Relaxed structures: amorphous Fe58B32Co10

A learned potential made each cell by melting and quenching, and DFT then relaxed it at 0 K.

A cell of the glass, with its volume free (32 B, 10 Co and 58 Fe atoms), relaxed in r2SCAN:
100
Lattice="9.8554 0 0 0 9.8554 0 0 0 9.8554" pbc="T T T"
Fe 1.878 1.64 0.103
Fe 7.643 2.863 0.117
Fe 9.239 5.143 0.244
B 1.619 5.634 0.173
B 6.364 8.489 0.256
Fe 3.31 3.675 0.424
Fe 2.545 8.253 0.424
B 4.694 8.94 0.599
B 0.639 9.559 0.579
Fe 5.125 6.797 0.692
Fe 6.768 0.728 0.853
Fe 8.418 8.812 0.974
Fe 9.582 1.453 1.51
B 8.949 3.488 1.532
Fe 1.148 4.046 1.539
B 4.882 4.785 1.526
Fe 3.947 0.793 1.581
Co 5.407 2.818 1.569
Fe 3.055 5.962 1.646
Co 0.621 6.683 1.628
Co 7.098 4.701 1.73
B 1.66 0.438 1.819
B 7.486 2.392 2.098
Fe 3.848 8.155 2.483
Fe 0.436 8.848 2.518
Fe 6.176 8.837 2.502
Fe 2.197 2.252 2.552
B 5.869 1.233 2.77
Co 5.358 6.115 2.944
Fe 8.235 7.382 2.937
Fe 9.167 5.079 2.989
B 1.607 5.468 2.991
B 1.974 7.456 2.975
Fe 3.678 4.128 3.24
Fe 8.127 0.604 3.298
Fe 9.295 2.78 3.444
B 4.632 0.015 3.521
B 0.592 0.917 3.46
B 7.219 5.471 3.712
Fe 2.468 9.711 3.67
Fe 6.403 3.407 3.775
Fe 3.901 1.859 4.177
Fe 3.159 6.238 4.211
B 6.531 7.008 4.274
Co 1.279 4.072 4.417
Fe 0.572 6.649 4.353
B 1.822 1.761 4.521
Fe 4.839 8.06 4.708
Fe 6.129 0.896 4.767
Fe 7.244 8.772 4.841
Fe 9.744 9.056 4.827
B 7.891 2.167 4.877
Fe 5.586 5.281 5.208
B 4.157 0.061 5.296
B 4.609 3.403 5.334
Fe 8.58 4.171 5.382
Fe 8.229 6.542 5.354
Fe 2.275 8.08 5.382
Fe 0.09 1.929 5.536
B 3.519 4.738 5.513
Fe 2.325 0.518 6.238
Fe 6.47 2.905 6.204
Fe 2.486 3.036 6.186
Fe 8.107 0.67 6.338
Fe 1.825 5.462 6.494
B 8.353 8.414 6.471
B 0.516 3.728 6.58
Co 3.963 6.555 6.582
B 3.869 8.699 6.646
Fe 4.452 1.727 6.683
Fe 0.284 7.219 6.681
Fe 6.308 7.348 6.673
Fe 5.684 9.637 6.862
Co 6.878 5.097 7.245
Fe 0.222 9.465 7.174
Fe 4.318 4.151 7.487
B 8.225 7.049 7.533
Fe 9.292 5.308 7.701
Fe 0.966 1.836 7.769
Fe 8.682 3.035 7.77
Fe 2.268 7.991 7.828
Fe 6.889 1.355 8.206
B 3.016 2.443 8.24
B 6.526 3.341 8.244
B 5.282 6.098 8.186
B 1.289 6.174 8.391
Fe 7.506 8.9 8.421
Fe 4.741 8.038 8.497
Co 3.45 0.292 8.603
Fe 1.44 4.006 8.601
Co 3.322 5.959 8.938
B 1.377 9.63 8.851
B 7.609 4.6 9.005
B 5.564 0.006 9.096
Fe 9.171 0.736 9.134
Fe 4.914 2.167 9.163
Fe 7.243 6.637 9.267
Fe 0.046 7.651 9.301
Co 5.616 4.6 9.524
B 9.833 2.851 9.747

A cell of the glass, with its volume free (32 B, 10 Co and 58 Fe atoms), relaxed in r2SCAN:
100
Lattice="9.8717 0 0 0 9.8717 0 0 0 9.8717" pbc="T T T"
Fe 4.904 3.311 0.023
B 0.842 8.977 0.122
Fe 0.261 5.274 0.427
B 1.292 7.222 0.463
B 7.262 7.426 0.545
Fe 7.082 9.802 0.564
Co 9.199 7.813 0.741
Fe 4.44 0.729 0.79
Fe 1.884 0.722 0.904
B 8.441 1.793 0.885
Co 5.797 5.488 0.881
Fe 2.89 4.409 0.953
Fe 5.319 8.104 1.033
Fe 8.069 3.841 1.085
Fe 0.793 2.843 1.445
Fe 3.35 6.757 1.563
Fe 9.349 0.078 1.861
Fe 6.379 2.233 1.927
B 0.494 6.594 1.955
B 3.698 8.893 2.043
B 5.077 3.792 2.075
Fe 8.093 6.115 2.062
Fe 1.528 8.474 2.211
Fe 3.26 2.568 2.402
Fe 7.33 8.419 2.431
B 3.013 0.507 2.647
B 6.075 6.477 2.674
B 7.276 0.561 2.773
B 2.042 4.209 2.895
Fe 9.817 4.746 2.916
Fe 8.708 2.266 2.952
Fe 5.113 0.482 3.054
Fe 4.2 5.21 3.198
Fe 6.767 4.482 3.474
Fe 5.055 7.978 3.541
Fe 1.072 0.716 3.556
Fe 1.917 6.241 3.634
Fe 9.622 7.558 3.597
Co 0.961 2.934 4.117
B 8.449 5.619 4.139
Co 2.991 8.94 4.085
Fe 5.015 2.945 4.195
B 6.561 9.385 4.205
Fe 8.63 9.679 4.23
Fe 7.315 7.327 4.435
B 5.611 6.183 4.472
Fe 3.143 1.504 4.618
Fe 7.003 1.674 4.613
B 9.276 1.708 4.878
Fe 2.73 4.144 4.912
Fe 8.7 3.694 5.113
Fe 3.72 6.875 5.147
Co 1.321 8.06 5.413
B 6.723 3.539 5.629
Fe 9.843 5.905 5.56
Fe 4.827 9.516 5.552
Fe 4.874 4.808 5.824
B 0.869 4.052 5.915
B 2.328 0.064 5.959
Co 0.322 0.344 5.955
Fe 7.265 5.589 5.971
B 3.832 2.919 6.1
Fe 8.896 7.934 6.149
Fe 7.086 9.373 6.258
Co 2.089 5.888 6.43
Co 1.782 2.326 6.604
Fe 5.688 7.351 6.664
Fe 8.044 1.716 6.825
B 9.681 2.988 6.861
Fe 3.824 1.138 7.04
B 3.926 6.161 7.213
Fe 3.134 8.288 7.185
B 6.034 0.968 7.337
Fe 5.607 2.956 7.278
B 8.802 6.253 7.373
B 9.013 9.651 7.418
B 0.124 1.432 7.621
Co 7.878 4.001 7.56
Fe 3.252 4.106 7.824
Fe 0.389 4.82 7.82
Fe 5.724 5.279 8.128
Fe 1.57 0.1 8.15
B 7.395 0.172 8.216
Fe 0.526 7.62 8.212
Co 7.943 8.105 8.428
Fe 5.393 9.24 8.495
B 4.851 1.51 8.743
B 3.498 0.336 8.863
Fe 2.269 6.023 8.983
Fe 4.38 7.075 8.957
Fe 9.472 2.902 9.098
B 6.299 7.139 9.052
Fe 6.905 1.973 9.216
Fe 8.029 5.777 9.223
Fe 9.242 0.434 9.345
Fe 2.683 2.257 9.257
B 6.795 4.025 9.29
B 1.506 3.942 9.357
B 4.161 5.2 9.48
Fe 2.896 8.563 9.853

A cell of the glass, with its volume free (32 B, 10 Co and 58 Fe atoms), relaxed in r2SCAN:
100
Lattice="9.8845 0 0 0 9.8845 0 0 0 9.8845" pbc="T T T"
Fe 8.035 3.218 0.055
Fe 5.322 3.396 0.145
B 6.452 6.858 0.437
Fe 3.316 4.784 0.598
Fe 6.195 8.92 0.588
Fe 9.238 6.857 0.672
Fe 2.373 0.7 0.765
B 8.408 5.052 0.877
Fe 1.113 8.517 0.99
Fe 8.492 9.32 1.274
Fe 0.315 3.901 1.375
Fe 4.394 7.031 1.435
Fe 4.739 0.836 1.481
B 0.983 1.897 1.479
Co 6.39 5.127 1.69
B 6.963 0.803 1.822
Co 2.995 2.76 1.868
B 3.13 9.135 1.944
Fe 8.784 1.833 2.134
Fe 6.497 2.68 2.106
B 4.767 3.801 2.114
B 8.13 3.855 2.112
Fe 1.351 6.191 2.097
Fe 7.153 7.484 2.308
B 1.916 4.254 2.591
B 9.356 7.793 2.574
B 6.589 9.326 2.719
Fe 0.804 0.053 2.755
Fe 8.753 5.71 2.849
Fe 3.627 5.274 3.023
B 4.5 2.284 3.169
Fe 4.766 8.644 3.248
Co 2.552 7.76 3.272
Fe 0.985 2.433 3.441
Fe 3.09 0.746 3.558
Fe 8.48 9.441 3.712
Co 5.984 1.012 3.883
Co 5.588 3.722 4.001
B 9.187 1.52 4.134
Fe 0.746 4.883 4.145
Fe 6.211 6.177 4.054
B 4.193 6.805 4.123
B 8.22 7.35 4.088
Fe 8.05 3.385 4.21
Fe 2.902 3.463 4.348
Fe 0.493 7.539 4.388
Fe 6.614 8.631 4.905
B 4.628 9.701 5.041
Fe 0.431 0.228 5.345
B 2.015 1.725 5.303
Fe 8.452 5.663 5.263
Fe 2.526 6.282 5.345
Fe 4.211 1.834 5.442
Fe 2.563 9.123 5.414
B 6.717 4.626 5.501
Co 0.176 3.01 5.595
Fe 4.553 5.014 5.601
Fe 7.965 0.963 5.713
Fe 4.639 7.721 5.838
B 5.855 0.652 6.014
Fe 8.653 7.887 6.149
Fe 6.313 2.757 6.219
B 0.915 8.174 6.413
Fe 0.546 5.647 6.53
Fe 2.76 3.235 6.736
Fe 6.529 6.421 6.735
Fe 8.276 4.032 7.13
B 4.169 6.261 7.21
Fe 4.102 9.669 7.22
Fe 1.025 1.585 7.3
B 0.776 3.773 7.522
B 8.537 6.152 7.488
Fe 2.688 7.578 7.494
Fe 9.294 9.644 7.499
Co 6.639 9.524 7.605
Co 8.081 1.753 7.92
Fe 4.951 1.898 8.006
Fe 5.055 4.624 7.962
Fe 2.389 5.119 8.064
Fe 0.299 7.32 8.216
B 6.633 3.178 8.36
Fe 5.336 7.519 8.537
Fe 1.592 9.424 8.468
B 9.605 2.901 8.607
B 3.59 3.43 8.678
Fe 7.811 7.704 8.771
B 3.365 0.695 8.883
Fe 9.782 5.017 9.033
Fe 7.196 5.329 9.041
B 3.794 6.359 9.048
B 5.119 9.839 9.011
B 8.011 9.805 9.121
Fe 1.697 2.857 9.333
B 9.517 8.831 9.42
Co 6.638 1.296 9.726
Fe 3.562 8.643 9.74
Fe 9.766 1.102 9.797
B 3.648 2.139 9.826
B 5.247 5.654 9.846
Co 1.909 6.692 9.752

A cell of the glass, with its volume free (32 B, 10 Co and 58 Fe atoms), relaxed in r2SCAN:
100
Lattice="9.8756 0 0 0 9.8756 0 0 0 9.8756" pbc="T T T"
Fe 6.589 2.103 0.08
Fe 1.007 2.614 0.105
B 8.006 0.652 0.228
Co 1.463 4.993 0.181
Fe 7.875 5.759 0.226
Fe 3.917 5.373 0.261
Fe 3.952 8.344 0.511
B 4.678 1.503 0.55
Fe 1.609 9.264 0.622
Fe 6.059 9.748 0.849
B 2.442 6.771 0.928
Fe 5.955 4.17 1.027
Co 8.78 2.412 1.133
Fe 0.363 7.11 1.051
Fe 5.88 6.992 1.246
Fe 3.482 3.059 1.353
B 2.103 1.521 1.629
B 0.443 1.272 1.652
Fe 9.317 4.745 1.789
Fe 8.925 9.673 1.872
Fe 3.687 0.399 2.015
B 3.82 6.628 2.016
B 7.384 1.25 2.108
B 7.093 5.536 2.202
Fe 2.415 5.105 2.346
Co 8.332 7.223 2.449
Fe 5.41 1.945 2.569
Fe 2.2 7.939 2.585
Fe 1.141 3.173 2.767
Fe 7.247 3.415 2.922
B 0.228 8.164 3.032
Fe 6.812 9.072 2.956
Fe 5.104 5.181 3.143
Fe 4.656 8.148 3.059
Fe 1.309 0.251 3.252
B 6.417 6.911 3.317
Fe 9.187 1.843 3.507
B 9.183 3.918 3.742
B 3.142 9.416 3.727
Fe 0.573 5.715 3.803
Fe 3.176 2.417 4.02
Fe 7.91 5.511 4.065
Fe 3.012 6.431 4.212
B 9.202 7.271 4.338
Fe 7.142 1.112 4.353
B 2.175 4.352 4.387
Fe 9.046 9.386 4.463
Fe 4.918 0.363 4.563
B 0.814 1.366 4.956
Fe 5.595 2.88 4.958
Co 7.387 7.744 5.012
B 3.777 8.39 4.973
Fe 5.227 6.936 5.119
Co 1.127 7.944 5.129
Co 7.992 3.323 5.289
Fe 0.534 3.387 5.265
Fe 3.968 4.61 5.376
Co 2.612 0.17 5.513
B 0.638 9.818 5.93
Fe 6.575 5.086 5.954
Fe 1.62 5.531 6.131
Fe 9.143 6.104 6.131
B 7.293 9.461 6.079
B 2.364 3.505 6.15
Fe 8.789 1.168 6.286
B 6.168 0.957 6.361
Fe 3.955 2.145 6.62
Fe 3.108 7.364 6.63
Fe 5.118 8.959 6.712
B 9.221 3.089 6.833
B 4.833 5.855 6.857
Co 1.289 1.726 7.042
B 5.065 3.965 6.979
Fe 9.104 8.551 7.045
B 0.938 7.26 7.149
Fe 7.076 7.293 7.326
B 3.219 0.4 7.408
Fe 6.663 2.701 7.386
Fe 1.538 9.178 7.596
Co 8.22 4.612 7.711
Fe 3.276 4.823 7.781
Fe 0.906 3.977 7.876
Fe 7.294 0.21 8.153
B 3.407 8.838 8.39
Fe 4.995 0.583 8.544
Fe 6.002 5.063 8.52
Fe 4.644 7.072 8.464
Fe 8.773 2.345 8.604
Fe 9.657 6.257 8.571
Fe 4.617 3.064 8.899
Co 2.144 7.139 8.889
B 0.314 8.193 8.954
B 6.006 8.569 8.966
Fe 9.816 0.357 9.062
B 6.565 6.958 9.233
Fe 2.824 1.249 9.328
B 2.679 3.546 9.263
B 7.56 3.806 9.498
B 9.347 4.187 9.565
Fe 8.146 8.315 9.708
